Relaxed point defects in ZrSi2N4 (P-3m1)

Each is one defect in a periodic cell, named by the atoms that it adds and removes. Nearby atoms may have rearranged, and its site needn't be the most stable one. Unless it was free, the lattice is the bulk crystal's, which may come from another functional.

One N vacancy (N47Si24Zr12), relaxed in r2SCAN:
83
Lattice="9.1337 5.2733 0 -18.2674 0 0 3.0446 5.2733 9.8297" pbc="T T T"
Zr -12.186 0.007 0.002
Zr -6.082 0.007 0.002
Zr -13.69 2.639 0.002
Zr -10.659 2.627 0.002
Zr -7.609 2.627 0.002
Zr -4.577 2.64 0.002
N -9.134 1.749 1.234
N -15.262 1.766 1.223
N -12.178 1.758 1.244
N -6.089 1.758 1.244
N -3.006 1.766 1.224
N -10.63 4.424 1.223
N -7.638 4.424 1.224
N -4.574 4.399 1.234
N -1.51 4.357 1.223
N 1.51 4.357 1.224
N 4.574 4.399 1.234
Si 0 1.758 2.847
Si -15.228 1.762 2.963
Si -12.178 1.758 2.984
Si -9.134 1.752 2.972
Si -6.089 1.758 2.984
Si -3.039 1.762 2.963
Si -10.65 4.397 2.963
Si -7.618 4.397 2.963
Si -4.572 4.397 2.972
Si -1.523 4.388 2.963
Si 1.523 4.387 2.963
Si 4.572 4.397 2.972
N -12.172 3.519 3.427
N -9.134 3.511 3.426
N -6.095 3.519 3.427
N -3.048 3.518 3.426
N 0 3.507 3.406
N 3.048 3.518 3.426
N -1.523 6.145 3.427
N 1.523 6.145 3.427
N -7.618 6.156 3.406
N -4.573 6.156 3.427
N 4.573 6.156 3.427
N 7.619 6.156 3.406
N -13.698 4.394 6.381
N -10.652 4.393 6.389
N -7.61 4.397 6.382
N -4.568 4.397 6.381
N -1.526 4.392 6.389
N 1.519 4.394 6.382
N -9.134 7.031 6.39
N -6.09 7.036 6.389
N -3.045 7.031 6.383
N -0.002 7.029 6.381
N 3.045 7.031 6.376
N 6.091 7.029 6.382
Si -10.651 6.152 6.847
Si -7.614 6.157 6.847
Si -4.567 6.156 6.847
Si -1.526 6.151 6.847
Si 1.522 6.152 6.835
Si 4.568 6.152 6.835
Si -6.09 8.793 6.827
Si -3.041 8.787 6.847
Si 0.004 8.787 6.827
Si 3.044 8.79 6.835
Si 6.086 8.786 6.827
Si 9.131 8.785 6.847
N -10.649 6.145 8.585
N -1.53 6.146 8.584
N -7.609 6.162 8.585
N -4.568 6.162 8.584
N 1.521 6.151 8.576
N 4.568 6.151 8.576
N -6.089 8.821 8.577
N -3.035 8.785 8.584
N 0.028 8.772 8.577
N 3.045 8.791 8.576
N 6.061 8.773 8.577
N 9.124 8.786 8.585
Zr -12.184 5.277 9.821
Zr 0.006 5.277 9.821
Zr 1.492 7.928 9.767
Zr 4.597 7.928 9.767
Zr -6.089 10.512 9.767
Zr 3.044 10.54 9.821
